Relaxed point defects in ZnGeO3 (Pnma)

Each is one defect in a periodic cell, named by the atoms that it adds and removes. Nearby atoms may have rearranged, and its site needn't be the most stable one. Unless it was free, the lattice is the bulk crystal's, which may come from another functional.

Sc in place of one Ge atom (Ge15O48ScZn16, charge +3), loosely relaxed in r2SCAN:
80
Lattice="0 0 9.9839 -10.1456 0 0 -5.0728 -7.3144 4.992" pbc="T T T"
O -2.193 -1.839 1.923
O -7.26 -1.82 1.982
Ge -7.591 -3.644 2.507
Ge -2.55 -3.635 2.482
Zn -10.315 -1.755 2.539
Zn -5.233 -1.832 2.47
O -9.252 -3.277 3.348
O -4.087 -3.173 3.439
O -4.058 -0.505 3.438
O -9.072 -0.469 3.476
O -1.502 -0.555 4.035
O -11.777 -3.351 4.11
O -6.732 -3.178 4.114
O -6.638 -0.362 4.147
O -10.434 -5.538 4.427
O -5.412 -5.345 4.403
Ge -10.127 -3.688 4.934
Zn -2.78 -1.847 4.894
Zn -12.456 -5.361 4.995
Zn -7.395 -5.445 4.993
Ge -5.115 -3.603 4.979
Zn -7.814 -1.766 4.975
Ge -10.129 -0.015 4.979
Sc -15.095 -7.215 5.215
O -9.836 -1.862 5.516
O -4.823 -1.813 5.576
O -8.406 -6.989 5.808
O -13.347 -6.843 5.966
O -8.633 -4.174 5.961
O -3.581 -4.142 5.973
O -11.121 -4.068 6.572
O -6.072 -4.043 6.577
O -10.907 -6.927 6.652
O -6.022 -6.784 6.777
O -2.302 -1.839 6.841
O -7.381 -1.783 6.937
Ge -2.619 0 7.348
Zn -10.427 -2.23 7.352
Ge -12.559 -7.276 7.536
Ge -7.602 -7.302 7.511
Zn -9.923 -5.434 7.472
Zn -4.846 -5.354 7.515
Ge -7.608 -3.665 7.512
Ge -2.588 -3.656 7.499
Zn -5.272 -1.872 7.521
O -12.923 -5.455 8.108
O -7.933 -5.488 8.089
O -10.282 -0.552 8.274
O -4.132 -3.242 8.424
O -4.047 -0.519 8.424
O -9.129 -3.164 8.45
O -1.473 -0.373 8.846
O -11.68 -3.098 9.02
O -6.666 -0.495 9.032
O -6.638 -3.233 9.082
O -5.335 -5.493 9.415
O -10.422 -5.443 9.391
Ge -10.117 -7.291 9.95
Zn -12.46 -5.466 10.038
Zn -7.359 -5.478 10.013
Ge -10.127 -3.657 10.02
Ge -5.072 -3.662 10.015
Zn -7.742 -1.873 10.049
Zn -2.751 -1.813 9.976
Ge -5.033 -0.012 9.987
O -4.776 -1.837 10.528
O -9.77 -1.924 10.611
O -8.566 -6.878 10.808
O -8.555 -4.161 10.934
O -3.491 -4.096 10.907
O -13.687 -6.861 11.018
O -6.161 -6.747 11.388
O -11.182 -4.174 11.518
O -10.981 -6.822 11.563
O -5.998 -4.066 11.603
Ge -12.484 -7.266 12.403
Zn -4.918 -5.525 12.458
Zn -9.895 -5.367 12.46
O -7.914 -5.508 13.038
O -13.05 -5.607 13.09

Sc in place of one Ge atom (Ge15O48ScZn16, charge +2, atomic moments summing to 0.9 μB), loosely relaxed in r2SCAN:
80
Lattice="0 0 9.9839 -10.1456 0 0 -5.0728 -7.3144 4.992" pbc="T T T"
O -7.374 -1.816 1.865
O -2.238 -1.853 1.956
Ge -7.701 -3.569 2.474
Ge -2.602 -3.635 2.506
Zn -5.255 -1.707 2.515
Zn -10.392 -1.646 2.55
O -9.363 -3.231 3.324
O -4.217 -3.198 3.384
O -9.033 -0.511 3.506
O -3.957 -0.509 3.489
O -6.517 -0.509 4.016
O -11.835 -3.286 4.123
O -6.814 -3.153 4.08
O -1.462 -0.518 4.09
O -5.525 -5.294 4.288
O -10.383 -5.505 4.433
Zn -2.754 -1.792 4.932
Zn -7.841 -1.699 4.95
Ge -10.022 -7.264 5.032
Sc -4.825 -6.953 5.039
Zn -12.406 -5.309 5.021
Zn -7.471 -5.345 4.979
Ge -10.193 -3.605 4.983
Ge -5.181 -3.562 4.971
O -9.851 -1.828 5.584
O -4.751 -1.804 5.589
O -8.347 -6.931 5.841
O -13.221 -6.915 5.872
O -3.673 -4.163 5.943
O -8.707 -4.134 5.945
O -11.265 -4.17 6.482
O -6.18 -4.148 6.487
O -10.844 -6.953 6.682
O -5.89 -6.906 6.776
O -7.283 -1.84 6.856
O -2.22 -1.825 6.929
Zn -9.931 -5.351 7.429
Ge -12.568 -7.269 7.518
Ge -7.547 -7.25 7.527
Ge -2.628 -3.653 7.463
Ge -7.668 -3.599 7.455
Zn -10.299 -1.706 7.519
Zn -5.244 -1.711 7.536
Zn -4.935 -5.328 7.551
O -7.92 -5.464 8.048
O -13.023 -5.511 8.052
O -9.353 -3.293 8.323
O -4.275 -3.272 8.354
O -8.876 -0.613 8.468
O -3.749 -0.564 8.549
O -6.341 -0.523 8.92
O -11.943 -3.413 9.118
O -6.79 -3.243 9.094
O -10.46 -5.546 9.361
O -5.407 -5.511 9.487
O -0.955 -1.207 9.51
Ge -10.265 -3.777 9.911
Zn -7.715 -1.629 9.899
Ge -15.175 -7.292 10.008
Ge -10.099 -7.294 9.951
Zn -12.57 -5.366 9.989
Zn -7.463 -5.253 9.964
Ge -5.163 -3.614 9.993
Zn -2.802 -1.84 10.004
O -10.153 -1.892 10.398
O -4.778 -1.841 10.562
O -8.471 -6.814 10.765
O -13.555 -6.88 10.883
O -8.749 -4.034 10.917
O -3.686 -4.154 11.002
O -11.288 -4.21 11.473
O -6.224 -4.142 11.484
O -10.939 -6.912 11.6
O -5.905 -6.985 11.798
Ge -7.668 -7.231 12.293
Ge -12.577 -7.288 12.443
Zn -4.88 -5.315 12.394
Zn -10.004 -5.334 12.474
O -7.96 -5.483 13.003
O -12.98 -5.512 13.085

Fe in place of one Ge atom (FeGe15O48Zn16, charge -2, atomic moments summing to 3.9 μB), loosely relaxed in r2SCAN:
80
Lattice="0 0 9.9839 -10.1456 0 0 -5.0728 -7.3144 4.992" pbc="T T T"
O -7.306 -1.843 1.917
O -2.221 -1.841 1.93
Zn -10.319 -1.784 2.464
Zn -5.283 -1.825 2.509
O -9.207 -3.217 3.398
O -4.08 -3.15 3.431
O -9.163 -0.467 3.444
O -4.096 -0.458 3.429
O -11.717 -3.232 4.074
O -6.659 -3.12 4.054
O -1.586 -0.453 4.105
O -6.641 -0.432 4.08
O -10.457 -5.49 4.427
O -5.423 -5.341 4.403
Zn -2.759 -1.86 4.937
Zn -7.349 -5.577 5.019
Zn -12.518 -5.493 5.011
Ge -10.14 -3.665 4.99
Ge -5.104 -3.632 4.982
Zn -7.843 -1.804 4.96
Ge -5.074 -0.003 4.991
Ge -0.001 -0.003 4.991
O -9.857 -1.842 5.586
O -4.795 -1.818 5.569
O -8.564 -6.896 5.902
O -8.551 -4.135 5.888
O -3.52 -4.092 5.921
O -13.546 -6.838 6.004
O -11.02 -6.912 6.619
O -11.12 -4.134 6.55
O -6.022 -4.068 6.606
O -6.09 -6.838 6.656
O -2.265 -1.86 6.871
O -7.291 -1.843 6.892
Zn -4.837 -5.517 7.408
Ge -12.645 -7.3 7.498
Ge -7.607 -7.306 7.508
Zn -9.927 -5.463 7.461
Ge -7.611 -3.659 7.488
Ge -2.538 -3.66 7.487
Zn -5.294 -1.854 7.514
Ge -7.614 -0.013 7.465
Ge -2.576 -0.02 7.477
Zn -10.385 -1.8 7.569
O -12.957 -5.46 8.102
O -7.931 -5.476 8.082
O -9.13 -0.479 8.319
O -9.2 -3.25 8.369
O -4.102 -3.185 8.424
O -4.199 -0.407 8.356
O -1.672 -0.486 8.968
O -11.701 -3.229 9.053
O -6.67 -3.183 9.088
O -6.655 -0.424 9.071
O -10.426 -5.502 9.406
O -5.364 -5.477 9.389
Zn -12.461 -5.457 10.035
Zn -7.379 -5.516 10.014
Ge -10.117 -3.687 9.993
Ge -5.081 -3.654 9.984
Zn -2.703 -1.827 9.963
Zn -7.871 -1.739 9.957
Ge -5.074 -0.002 9.983
Fe -0.002 -0.002 9.984
O -4.764 -1.829 10.548
O -9.797 -1.978 10.571
O -13.634 -6.865 10.869
O -8.58 -6.888 10.895
O -8.562 -4.2 10.922
O -3.503 -4.087 10.899
O -11.124 -6.861 11.545
O -6.058 -6.852 11.529
O -11.14 -4.169 11.544
O -6.012 -4.103 11.577
Zn -9.938 -5.495 12.466
Zn -4.901 -5.539 12.511
Ge -7.61 -3.661 12.479
Ge -2.538 -3.66 12.479
O -12.999 -5.478 13.044
O -7.914 -5.478 13.059

Fe in place of one Ge atom (FeGe15O48Zn16, atomic moments summing to 3.9 μB), loosely relaxed in r2SCAN:
80
Lattice="0 0 9.9839 -10.1456 0 0 -5.0728 -7.3144 4.992" pbc="T T T"
O -7.329 -1.821 1.909
O -2.23 -1.829 1.922
Zn -10.339 -1.837 2.499
Zn -5.292 -1.838 2.523
Ge -7.613 -0.01 2.507
Ge -2.547 -0.008 2.5
O -9.189 -3.227 3.405
O -4.084 -3.171 3.422
O -9.196 -0.447 3.405
O -4.134 -0.432 3.4
O -11.711 -3.221 4.073
O -6.645 -3.151 4.051
O -6.655 -0.434 4.076
O -1.586 -0.445 4.08
O -10.438 -5.496 4.412
O -5.389 -5.39 4.399
Zn -12.485 -5.485 5.013
Zn -7.373 -5.5 5.029
Ge -10.139 -3.666 4.986
Ge -5.077 -3.64 4.979
Zn -7.816 -1.82 4.975
Zn -2.733 -1.845 4.969
Ge -5.075 -0.003 4.991
Ge -0.002 -0.003 4.991
O -9.844 -1.829 5.558
O -4.772 -1.825 5.565
O -13.672 -6.884 5.895
O -8.576 -6.871 5.914
O -8.562 -4.109 5.9
O -3.495 -4.104 5.911
O -11.145 -6.846 6.547
O -6.05 -6.855 6.581
O -11.1 -4.1 6.57
O -6.036 -4.088 6.572
O -7.313 -1.83 6.918
O -2.227 -1.826 6.926
Zn -9.947 -5.488 7.462
Zn -4.886 -5.472 7.461
Ge -12.683 -3.66 7.487
Ge -7.61 -3.66 7.488
Zn -10.335 -1.848 7.513
Zn -5.275 -1.834 7.512
O -12.994 -5.494 8.049
O -7.908 -5.488 8.056
O -9.182 -3.229 8.404
O -4.117 -3.218 8.406
O -9.173 -0.463 8.392
O -4.079 -0.473 8.427
O -11.723 -3.215 9.062
O -6.656 -3.208 9.074
O -6.647 -0.445 9.061
O -1.552 -0.435 9.081
O -10.449 -5.494 9.409
O -5.377 -5.49 9.416
Zn -7.848 -1.819 9.946
Zn -12.488 -5.475 10.005
Zn -7.405 -5.503 9.999
Ge -10.142 -3.679 9.996
Ge -5.081 -3.653 9.988
Zn -2.736 -1.84 9.962
Ge -5.074 -0.003 9.983
Fe -0.002 -0.003 9.983
O -9.832 -1.929 10.576
O -4.783 -1.822 10.562
O -13.637 -6.872 10.895
O -8.568 -6.885 10.899
O -8.573 -4.169 10.923
O -3.506 -4.096 10.9
O -11.089 -6.887 11.573
O -6.027 -6.872 11.568
O -11.135 -4.147 11.553
O -6.028 -4.093 11.571
Ge -12.674 -7.311 12.474
Ge -7.608 -7.31 12.468
Zn -9.929 -5.483 12.452
Zn -4.881 -5.487 12.476
Ge -12.683 -3.66 12.479
Ge -7.61 -3.66 12.479
O -12.991 -5.489 13.053
O -7.892 -5.499 13.066

Fe in place of one Ge atom (FeGe15O48Zn16, charge +2, atomic moments summing to 3.8 μB), relaxed in r2SCAN:
80
Lattice="0 0 9.9839 -10.1456 0 0 -5.0728 -7.3144 4.992" pbc="T T T"
O -7.317 -1.827 1.917
O -2.241 -1.826 1.924
Zn -10.353 -1.831 2.524
Zn -5.274 -1.843 2.522
Ge -7.607 -0.014 2.511
Ge -2.557 -0.01 2.498
O -9.172 -3.199 3.426
O -4.116 -3.227 3.412
O -9.204 -0.422 3.391
O -4.135 -0.437 3.404
O -11.72 -3.208 4.072
O -6.635 -3.234 4.072
O -6.652 -0.465 4.076
O -1.579 -0.44 4.06
O -10.436 -5.489 4.413
O -5.361 -5.512 4.413
Zn -12.471 -5.51 5.003
Zn -7.401 -5.473 5.02
Ge -10.149 -3.66 4.993
Ge -5.055 -3.651 4.998
Zn -7.801 -1.85 4.978
Zn -2.723 -1.821 4.975
Ge -5.075 -0.003 4.991
Ge -0.001 -0.003 4.991
O -9.841 -1.823 5.552
O -4.759 -1.833 5.569
O -13.672 -6.89 5.882
O -8.566 -6.87 5.914
O -8.582 -4.106 5.923
O -3.489 -4.134 5.905
O -6.018 -6.88 6.549
O -11.149 -6.843 6.537
O -6.047 -4.146 6.541
O -11.094 -4.082 6.584
O -7.31 -1.834 6.92
O -2.24 -1.824 6.925
Zn -9.958 -5.497 7.46
Zn -4.873 -5.487 7.481
Ge -12.683 -3.661 7.487
Ge -7.609 -3.66 7.488
Zn -10.348 -1.837 7.494
Zn -5.262 -1.824 7.514
O -12.981 -5.496 8.049
O -7.91 -5.485 8.055
O -9.17 -3.173 8.435
O -4.124 -3.236 8.391
O -4.074 -0.475 8.437
O -9.205 -0.44 8.424
O -11.728 -3.186 9.067
O -6.636 -3.21 9.052
O -6.658 -0.446 9.061
O -1.551 -0.431 9.093
O -10.461 -5.487 9.405
O -5.38 -5.495 9.423
Zn -12.498 -5.498 9.999
Zn -7.419 -5.473 9.998
Ge -10.165 -3.669 9.977
Ge -5.071 -3.66 9.982
Zn -7.821 -1.845 9.954
Zn -2.75 -1.814 9.969
Ge -5.074 -0.002 9.983
Fe -0.002 -0.003 9.983
O -9.86 -1.808 10.562
O -4.785 -1.828 10.562
O -13.643 -6.877 10.915
O -8.57 -6.855 10.899
O -8.585 -4.087 10.904
O -3.498 -4.108 10.9
O -11.087 -6.881 11.569
O -6.02 -6.897 11.582
O -11.103 -4.091 11.564
O -6.045 -4.119 11.55
Ge -12.665 -7.309 12.475
Ge -7.614 -7.307 12.464
Zn -9.947 -5.477 12.452
Zn -4.87 -5.491 12.451
Ge -7.61 -3.66 12.479
Ge -2.538 -3.66 12.479
O -12.982 -5.493 13.049
O -7.904 -5.493 13.058

Fe in place of one Ge atom (FeGe15O48Zn16, charge +4, atomic moments summing to 3.8 μB), relaxed in r2SCAN:
80
Lattice="0 0 9.9839 -10.1456 0 0 -5.0728 -7.3144 4.992" pbc="T T T"
O -7.312 -1.827 1.905
O -2.241 -1.823 1.916
Zn -10.366 -1.829 2.532
Zn -5.282 -1.834 2.525
Ge -7.614 -0.009 2.5
Ge -2.559 0 2.492
O -9.159 -3.179 3.441
O -4.116 -3.223 3.405
O -9.202 -0.424 3.397
O -4.137 -0.43 3.404
O -11.716 -3.19 4.062
O -6.624 -3.223 4.058
O -6.654 -0.468 4.066
O -1.58 -0.441 4.051
O -10.446 -5.485 4.404
O -5.365 -5.513 4.4
Zn -12.468 -5.52 5.005
Zn -7.39 -5.472 5.026
Ge -10.152 -3.656 4.989
Ge -5.049 -3.645 4.989
Zn -7.81 -1.852 4.969
Zn -2.719 -1.812 4.98
Ge -5.075 -0.003 4.991
Ge -0.002 -0.003 4.991
O -9.845 -1.821 5.561
O -4.754 -1.832 5.57
O -13.68 -6.881 5.884
O -8.573 -6.86 5.917
O -8.591 -4.112 5.93
O -3.492 -4.139 5.905
O -6.021 -6.872 6.541
O -11.155 -6.833 6.527
O -6.057 -4.154 6.523
O -11.093 -4.08 6.582
O -7.309 -1.84 6.91
O -2.24 -1.826 6.925
Zn -9.959 -5.497 7.459
Zn -4.873 -5.476 7.471
Ge -12.682 -3.661 7.487
Ge -7.609 -3.66 7.488
Zn -10.349 -1.848 7.505
Zn -5.261 -1.825 7.516
Ge -7.591 -0.005 7.489
O -12.982 -5.494 8.049
O -7.911 -5.478 8.064
O -4.123 -3.237 8.395
O -4.07 -0.484 8.446
O -9.204 -0.446 8.431
O -9.158 -3.162 8.455
O -6.625 -3.205 9.044
O -11.723 -3.179 9.066
O -6.652 -0.455 9.059
O -1.543 -0.437 9.09
O -10.467 -5.486 9.405
O -5.377 -5.497 9.414
Zn -7.83 -1.847 9.949
Zn -12.502 -5.509 9.993
Zn -7.413 -5.473 10.006
Ge -10.17 -3.675 9.986
Ge -5.067 -3.664 9.987
Zn -2.753 -1.803 9.966
Ge -5.075 -0.003 9.983
Fe -0.002 -0.003 9.983
O -9.855 -1.806 10.575
O -4.774 -1.833 10.57
O -13.645 -6.875 10.924
O -8.571 -6.852 10.91
O -8.593 -4.096 10.916
O -3.499 -4.126 10.909
O -6.057 -4.139 11.537
O -11.088 -6.887 11.567
O -6.024 -6.894 11.575
O -11.1 -4.094 11.571
Zn -9.939 -5.489 12.449
Zn -4.857 -5.497 12.443
Ge -7.609 -7.312 12.475
Ge -12.683 -3.66 12.479
Ge -7.609 -3.661 12.479
O -12.981 -5.496 13.057
O -7.909 -5.492 13.07

Fe in place of one Ge atom (FeGe15O48Zn16, charge -4, atomic moments summing to 3.9 μB), loosely relaxed in r2SCAN:
80
Lattice="0 0 9.9839 -10.1456 0 0 -5.0728 -7.3144 4.992" pbc="T T T"
O -7.297 -1.844 1.903
O -2.206 -1.842 1.92
Zn -10.326 -1.783 2.46
Zn -5.293 -1.818 2.513
O -9.209 -3.207 3.39
O -4.089 -3.143 3.426
O -9.174 -0.474 3.434
O -4.101 -0.464 3.421
O -11.721 -3.221 4.078
O -6.663 -3.115 4.06
O -1.598 -0.455 4.111
O -6.652 -0.441 4.081
O -10.466 -5.491 4.416
O -5.435 -5.345 4.399
Zn -2.768 -1.861 4.936
Zn -7.344 -5.576 5.021
Zn -12.506 -5.489 5.011
Ge -10.138 -3.664 4.99
Ge -5.103 -3.635 4.983
Zn -7.849 -1.801 4.962
Ge -5.075 -0.003 4.991
Ge -0.002 -0.003 4.991
O -9.846 -1.841 5.597
O -4.784 -1.822 5.578
O -8.558 -6.888 5.894
O -8.539 -4.141 5.881
O -3.51 -4.094 5.909
O -13.544 -6.819 5.999
O -11.019 -6.908 6.625
O -11.113 -4.145 6.554
O -6.01 -4.073 6.614
O -6.082 -6.831 6.659
O -2.253 -1.855 6.863
O -7.284 -1.84 6.888
Zn -4.825 -5.518 7.404
Ge -12.649 -7.3 7.495
Ge -7.605 -7.308 7.506
Zn -9.923 -5.466 7.463
Ge -7.61 -3.659 7.488
Ge -2.537 -3.66 7.487
Zn -5.298 -1.854 7.511
Ge -7.616 -0.011 7.468
Ge -2.573 -0.021 7.479
Zn -10.397 -1.8 7.572
O -12.968 -5.465 8.11
O -7.938 -5.478 8.087
O -9.14 -0.485 8.315
O -4.203 -0.411 8.35
O -9.21 -3.244 8.362
O -4.106 -3.173 8.421
O -1.678 -0.502 8.975
O -11.709 -3.226 9.064
O -6.68 -3.176 9.093
O -6.664 -0.43 9.08
O -10.436 -5.498 9.396
O -5.374 -5.478 9.378
Zn -12.452 -5.459 10.037
Zn -7.372 -5.521 10.012
Ge -10.116 -3.685 9.992
Ge -5.083 -3.655 9.985
Zn -2.714 -1.834 9.964
Zn -7.877 -1.742 9.953
Ge -5.074 -0.003 9.983
Fe -0.002 -0.003 9.984
O -9.786 -1.975 10.576
O -4.754 -1.828 10.559
O -13.624 -6.862 10.863
O -8.571 -6.879 10.894
O -8.555 -4.205 10.914
O -3.498 -4.097 10.895
O -6.049 -6.845 11.539
O -11.129 -4.176 11.549
O -11.121 -6.854 11.552
O -6.009 -4.112 11.586
Zn -9.928 -5.503 12.462
Zn -4.896 -5.541 12.515
Ge -12.683 -3.66 12.479
Ge -7.61 -3.66 12.479
O -13.014 -5.477 13.055
O -7.923 -5.476 13.072

Fe in place of one Ge atom (FeGe15O48Zn16, charge -1, atomic moments summing to 4.9 μB), loosely relaxed in r2SCAN:
80
Lattice="0 0 9.9839 -10.1456 0 0 -5.0728 -7.3144 4.992" pbc="T T T"
O -7.318 -1.835 1.916
O -2.228 -1.838 1.93
Zn -10.333 -1.802 2.489
Zn -5.284 -1.829 2.514
O -9.202 -3.221 3.399
O -4.088 -3.169 3.43
O -9.17 -0.459 3.43
O -4.103 -0.455 3.426
O -11.719 -3.229 4.077
O -6.654 -3.153 4.057
O -1.583 -0.452 4.098
O -6.641 -0.439 4.072
O -10.45 -5.492 4.423
O -5.391 -5.392 4.41
Zn -2.754 -1.852 4.948
Zn -12.5 -5.488 5.011
Zn -7.37 -5.544 5.02
Ge -10.141 -3.665 4.988
Ge -5.091 -3.642 4.985
Zn -7.831 -1.81 4.961
Ge -5.074 -0.003 4.991
Ge -0.001 -0.002 4.991
O -9.852 -1.837 5.573
O -4.791 -1.824 5.569
O -8.567 -6.887 5.908
O -8.56 -4.124 5.895
O -3.515 -4.104 5.921
O -13.582 -6.864 5.965
O -11.056 -6.895 6.601
O -6.073 -6.858 6.635
O -11.115 -4.121 6.557
O -6.031 -4.09 6.587
O -7.298 -1.84 6.899
O -2.255 -1.846 6.891
Zn -4.855 -5.503 7.437
Ge -12.659 -7.305 7.494
Ge -7.612 -7.311 7.505
Zn -9.932 -5.471 7.459
Ge -7.611 -3.66 7.487
Ge -2.538 -3.66 7.487
Zn -10.366 -1.816 7.538
Zn -5.289 -1.847 7.516
Ge -7.609 -0.009 7.469
Ge -2.561 -0.014 7.481
O -12.966 -5.474 8.084
O -7.923 -5.479 8.075
O -9.147 -0.462 8.34
O -9.191 -3.23 8.386
O -4.107 -3.198 8.417
O -4.163 -0.425 8.375
O -1.637 -0.456 9.009
O -11.707 -3.216 9.053
O -6.662 -3.196 9.08
O -6.653 -0.433 9.066
O -10.43 -5.495 9.406
O -5.369 -5.482 9.401
Zn -12.466 -5.465 10.026
Zn -7.391 -5.509 10.013
Ge -10.13 -3.677 9.99
Ge -5.08 -3.655 9.986
Zn -7.85 -1.775 9.955
Zn -2.72 -1.831 9.964
Ge -5.074 -0.003 9.983
Fe -0.001 -0.002 9.983
O -9.83 -1.927 10.564
O -4.77 -1.828 10.551
O -13.637 -6.867 10.876
O -8.579 -6.881 10.902
O -8.568 -4.168 10.918
O -3.502 -4.09 10.898
O -11.118 -6.864 11.548
O -6.05 -6.86 11.545
O -11.133 -4.15 11.545
O -6.019 -4.098 11.575
Zn -9.938 -5.491 12.461
Zn -4.886 -5.516 12.485
Ge -7.611 -3.66 12.479
Ge -2.538 -3.66 12.479
O -12.992 -5.482 13.045
O -7.903 -5.484 13.059

Fe in place of one Ge atom (FeGe15O48Zn16, charge +1, atomic moments summing to 2.9 μB), loosely relaxed in r2SCAN:
80
Lattice="0 0 9.9839 -10.1456 0 0 -5.0728 -7.3144 4.992" pbc="T T T"
O -7.321 -1.825 1.92
O -2.24 -1.825 1.924
Zn -10.353 -1.835 2.524
Zn -5.279 -1.846 2.524
Ge -7.607 -0.013 2.513
Ge -2.557 -0.011 2.497
O -9.176 -3.208 3.418
O -4.114 -3.226 3.415
O -9.199 -0.429 3.395
O -4.131 -0.445 3.407
O -11.721 -3.215 4.074
O -6.637 -3.233 4.074
O -6.652 -0.463 4.079
O -1.578 -0.441 4.061
O -10.432 -5.492 4.414
O -5.364 -5.51 4.415
Zn -12.466 -5.495 5.009
Zn -7.406 -5.478 5.018
Ge -10.146 -3.659 4.991
Ge -5.059 -3.65 5.001
Zn -7.805 -1.85 4.977
Zn -2.726 -1.827 4.97
Ge -5.074 -0.003 4.991
Ge -0.001 -0.003 4.991
O -9.844 -1.825 5.554
O -4.763 -1.83 5.569
O -13.669 -6.886 5.879
O -8.567 -6.871 5.912
O -8.576 -4.101 5.915
O -3.491 -4.126 5.906
O -11.145 -6.846 6.543
O -6.017 -6.878 6.55
O -11.1 -4.089 6.578
O -6.042 -4.131 6.553
O -7.313 -1.83 6.924
O -2.237 -1.823 6.926
Zn -9.956 -5.491 7.459
Zn -4.874 -5.483 7.476
Ge -12.682 -3.66 7.487
Ge -7.61 -3.66 7.487
Zn -10.346 -1.839 7.498
Zn -5.265 -1.831 7.515
O -12.984 -5.497 8.049
O -7.907 -5.489 8.051
O -9.176 -3.187 8.423
O -4.117 -3.229 8.398
O -4.078 -0.472 8.43
O -9.206 -0.441 8.423
O -11.727 -3.193 9.067
O -6.642 -3.216 9.058
O -6.657 -0.445 9.063
O -1.554 -0.434 9.096
O -10.457 -5.489 9.405
O -5.376 -5.494 9.421
Zn -12.493 -5.492 10.005
Zn -7.415 -5.472 9.999
Ge -10.16 -3.67 9.973
Ge -5.074 -3.66 9.984
Zn -7.816 -1.842 9.955
Zn -2.757 -1.83 9.965
Ge -5.075 -0.003 9.983
Fe -0.002 -0.003 9.983
O -9.858 -1.809 10.56
O -4.79 -1.826 10.561
O -13.645 -6.876 10.914
O -8.57 -6.856 10.896
O -8.582 -4.087 10.9
O -3.497 -4.101 10.899
O -11.091 -6.873 11.567
O -6.024 -6.889 11.578
O -11.105 -4.092 11.56
O -6.042 -4.11 11.558
Ge -12.664 -7.309 12.477
Ge -7.614 -7.307 12.461
Zn -9.943 -5.474 12.451
Zn -4.869 -5.487 12.452
Ge -12.683 -3.66 12.479
Ge -7.61 -3.66 12.479
O -12.982 -5.493 13.05
O -7.9 -5.494 13.054
